Relaxed structures: Fm-3m NbN(100) on F-43m InSb(110)

6 cells of NbN(100) on 2 of InSb(110), with [011] along [001]; the film is strained by +4.8% and −1.2% in the plane and −0.4% along its normal. The learned potential PET-MAD placed the film on the substrate, for up to three pairs of terminations. DFT then relaxed up to 6 Å on each side of the interface, with the rest of the substrate held and the rest of the film rigid, and the same atoms of each slab alone.

The interface (20 In, 36 N, 36 Nb and 20 Sb atoms), relaxed in r2SCAN+rVV10:
112
Lattice="0 6.5275 0 -9.2313 0 0 0 0 48" pbc="T T F"
Sb -4.616 5.098 6.597
Sb 0 5.098 6.597
In -6.927 3.734 7.414
In -2.311 3.734 7.414
In -9.225 6.472 9.098
In -4.609 6.472 9.098
Sb -6.917 1.583 9.193
Sb -2.302 1.583 9.193
In -6.923 3.264 11.467
In -2.308 3.264 11.467
Sb -4.616 4.896 11.467
Sb 0 4.896 11.467
In -4.616 0 13.775
In 0 0 13.775
Sb -6.923 1.632 13.775
Sb -2.308 1.632 13.775
In -6.923 3.264 16.082
In -2.308 3.264 16.082
Sb -4.616 4.896 16.082
Sb 0 4.896 16.082
In -4.616 0 18.39
In 0 0 18.39
Sb -6.923 1.632 18.39
Sb -2.308 1.632 18.39
In -6.923 3.264 20.698
In -2.308 3.264 20.698
Sb -4.616 4.896 20.698
Sb 0 4.896 20.698
In -4.616 0 23.006
In 0 0 23.006
Sb -6.923 1.632 23.006
Sb -2.308 1.632 23.006
In -6.926 3.255 25.324
In -2.309 3.293 25.293
Sb -4.621 4.885 25.281
Sb 0 4.912 25.334
Sb -6.865 1.589 27.623
In -0.036 0.004 27.673
Sb -2.356 1.761 27.661
In -4.57 6.368 27.669
N -8.188 3.946 30.136
N -2.066 4.154 30.114
N -5.103 3.808 30.19
Nb -0.652 2.43 30.415
Nb -6.706 2.489 30.378
Nb -3.374 2.463 30.375
Nb -0.429 5.386 30.389
Nb -3.809 5.496 30.395
Nb -6.53 5.58 30.42
N -8.206 0.729 30.551
N -2.049 0.677 30.556
N -5.1 0.781 30.551
Nb -8.025 3.979 32.388
Nb -2.111 3.964 32.377
N -0.451 2.482 32.529
Nb -5.196 3.941 32.468
N -0.493 5.514 32.534
N -6.686 5.715 32.542
Nb -8.392 0.697 32.562
Nb -5.071 0.665 32.615
Nb -1.907 0.73 32.599
N -6.673 2.234 32.585
N -3.576 2.312 32.56
N -3.55 5.618 32.555
Nb -0.582 2.295 34.721
N -5.034 3.897 34.68
N -8.17 3.99 34.665
N -2.084 4.021 34.658
Nb -6.479 5.668 34.733
N -2.003 0.515 34.802
N -8.179 0.689 34.793
N -5.115 0.918 34.797
Nb -3.348 2.318 34.774
Nb -6.681 2.527 34.81
Nb -0.48 5.367 34.839
Nb -3.78 5.656 34.757
Nb -8.184 0.693 36.924
Nb -5.106 0.693 36.924
Nb -2.029 0.693 36.924
N -6.645 2.325 36.924
N -3.568 2.325 36.924
N -0.491 2.325 36.924
Nb -8.184 3.956 36.924
Nb -5.106 3.956 36.924
Nb -2.029 3.956 36.924
N -6.645 5.588 36.924
N -3.568 5.588 36.924
N -0.491 5.588 36.924
N -8.179 0.703 39.078
N -5.102 0.703 39.078
N -2.025 0.703 39.078
N -8.179 3.966 39.078
N -5.102 3.966 39.078
N -2.025 3.966 39.078
Nb -6.642 2.333 39.241
Nb -3.565 2.333 39.241
Nb -0.488 2.333 39.241
Nb -6.642 5.597 39.241
Nb -3.565 5.597 39.241
Nb -0.488 5.597 39.241
Nb -8.176 0.698 41.162
Nb -5.099 0.698 41.162
Nb -2.022 0.698 41.162
Nb -8.176 3.962 41.162
Nb -5.099 3.962 41.162
Nb -2.022 3.962 41.162
N -6.635 2.332 41.424
N -3.558 2.332 41.424
N -0.481 2.332 41.424
N -6.635 5.596 41.424
N -3.558 5.596 41.424
N -0.481 5.596 41.424

The strained slab of Fm-3m NbN(100) alone (36 N and 36 Nb atoms), relaxed in r2SCAN+rVV10:
72
Lattice="0 6.5275 0 -9.2313 0 0 0 0 25.6" pbc="T T F"
N -7.682 0.754 7.143
N -4.673 4.095 7.147
N -4.701 0.663 7.227
N -1.591 0.666 7.308
N -7.728 3.883 7.263
N -1.57 3.913 7.404
Nb -9.214 2.15 7.492
Nb -6.011 2.428 7.475
Nb -3.23 2.428 7.525
Nb -9.182 5.641 7.537
Nb -6.36 5.645 7.48
Nb -3.166 5.59 7.507
Nb -7.723 0.6 9.422
Nb -4.698 3.844 9.423
Nb -4.502 0.557 9.46
Nb -1.786 0.557 9.536
N -0.078 2.09 9.54
N -6.203 2.209 9.535
Nb -7.876 3.831 9.507
N -6.187 5.5 9.541
N -3.076 2.341 9.585
Nb -1.378 3.831 9.575
N -3.096 5.336 9.564
N -0.088 5.604 9.61
N -7.719 0.855 11.644
N -4.664 4.061 11.647
N -4.666 0.669 11.674
N -1.56 0.678 11.714
Nb -0.151 2.368 11.743
N -7.696 3.855 11.715
N -1.56 4.085 11.73
Nb -6.013 2.36 11.798
Nb -3.118 2.421 11.78
Nb -3.128 5.648 11.764
Nb -9.076 5.654 11.785
Nb -6.357 5.663 11.791
Nb -7.739 0.448 13.886
Nb -4.662 0.448 13.886
Nb -1.585 0.448 13.886
N -6.201 2.079 13.886
N -3.124 2.079 13.886
N -0.047 2.079 13.886
Nb -7.739 3.711 13.886
Nb -4.662 3.711 13.886
Nb -1.585 3.711 13.886
N -6.201 5.343 13.886
N -3.124 5.343 13.886
N -0.047 5.343 13.886
N -7.735 0.458 16.04
N -4.658 0.458 16.04
N -1.581 0.458 16.04
N -7.735 3.721 16.04
N -4.658 3.721 16.04
N -1.581 3.721 16.04
Nb -6.198 2.088 16.203
Nb -3.121 2.088 16.203
Nb -0.044 2.088 16.203
Nb -6.198 5.352 16.203
Nb -3.121 5.352 16.203
Nb -0.044 5.352 16.203
Nb -7.732 0.453 18.124
Nb -4.655 0.453 18.124
Nb -1.578 0.453 18.124
Nb -7.732 3.717 18.124
Nb -4.655 3.717 18.124
Nb -1.578 3.717 18.124
N -6.191 2.087 18.386
N -3.114 2.087 18.386
N -0.037 2.087 18.386
N -6.191 5.351 18.386
N -3.114 5.351 18.386
N -0.037 5.351 18.386
